Relaxed structures from a DFT study of the Al vacancy on Al-terminated L12 Al3Sc(110)

They can include metastable forms and reference structures, such as a clean host or a free molecule. Learned potentials proposed many of the starting structures, and made any amorphous part.

A slab (Al65Sc18), relaxed in r2SCAN with the first 36 atoms held:
83
Lattice="12.2599 0 0 0 11.5588 0 0 0 24" pbc="T T F"
Al 2.043 1.445 6.5
Al 6.13 1.445 6.5
Al 10.217 1.445 6.5
Al 2.043 4.335 6.5
Al 6.13 4.335 6.5
Al 10.217 4.335 6.5
Al 2.043 7.224 6.5
Al 6.13 7.224 6.5
Al 10.217 7.224 6.5
Al 2.043 10.114 6.5
Al 6.13 10.114 6.5
Al 10.217 10.114 6.5
Sc 0 0 7.945
Sc 4.087 0 7.945
Sc 8.173 0 7.945
Al 0 2.89 7.945
Al 4.087 2.89 7.945
Al 8.173 2.89 7.945
Sc 0 5.779 7.945
Sc 4.087 5.779 7.945
Sc 8.173 5.779 7.945
Al 0 8.669 7.945
Al 4.087 8.669 7.945
Al 8.173 8.669 7.945
Al 2.043 1.445 9.39
Al 6.13 1.445 9.39
Al 10.217 1.445 9.39
Al 2.043 4.335 9.39
Al 6.13 4.335 9.39
Al 10.217 4.335 9.39
Al 2.043 7.224 9.39
Al 6.13 7.224 9.39
Al 10.217 7.224 9.39
Al 2.043 10.114 9.39
Al 6.13 10.114 9.39
Al 10.217 10.114 9.39
Al 4.088 0 10.835
Al 8.173 0.002 10.843
Al 12.258 0 10.835
Sc 0.007 2.89 10.895
Sc 4.079 2.89 10.895
Sc 8.173 2.887 10.893
Al 0.009 5.773 10.872
Al 4.078 5.773 10.872
Al 8.173 5.777 10.861
Sc 0.002 8.664 10.883
Sc 4.085 8.664 10.883
Sc 8.173 8.669 10.898
Al 2.043 1.426 12.275
Al 6.117 4.324 12.343
Al 10.229 4.324 12.343
Al 6.118 7.239 12.347
Al 10.228 7.239 12.347
Al 2.043 10.096 12.307
Al 6.127 10.085 12.329
Al 10.219 10.085 12.329
Al 6.124 1.495 12.353
Al 10.222 1.495 12.353
Al 2.043 4.283 12.402
Al 2.043 7.244 12.366
Sc 8.173 5.772 13.725
Sc 4.096 11.556 13.677
Sc 8.173 11.551 13.691
Sc 12.251 11.556 13.677
Sc 0.053 5.785 13.777
Sc 4.034 5.785 13.777
Al 0.045 2.876 14.008
Al 4.042 2.876 14.007
Al 8.173 2.892 14.003
Al 0.011 8.684 13.972
Al 4.076 8.684 13.972
Al 8.173 8.661 14.016
Al 2.043 1.367 15.043
Al 6.142 1.475 15.122
Al 10.204 1.474 15.122
Al 6.079 4.268 15.128
Al 10.268 4.268 15.128
Al 6.099 7.265 15.142
Al 10.248 7.265 15.142
Al 2.043 10.089 15.104
Al 6.124 10.075 15.125
Al 10.222 10.076 15.125
Al 2.043 7.355 15.214
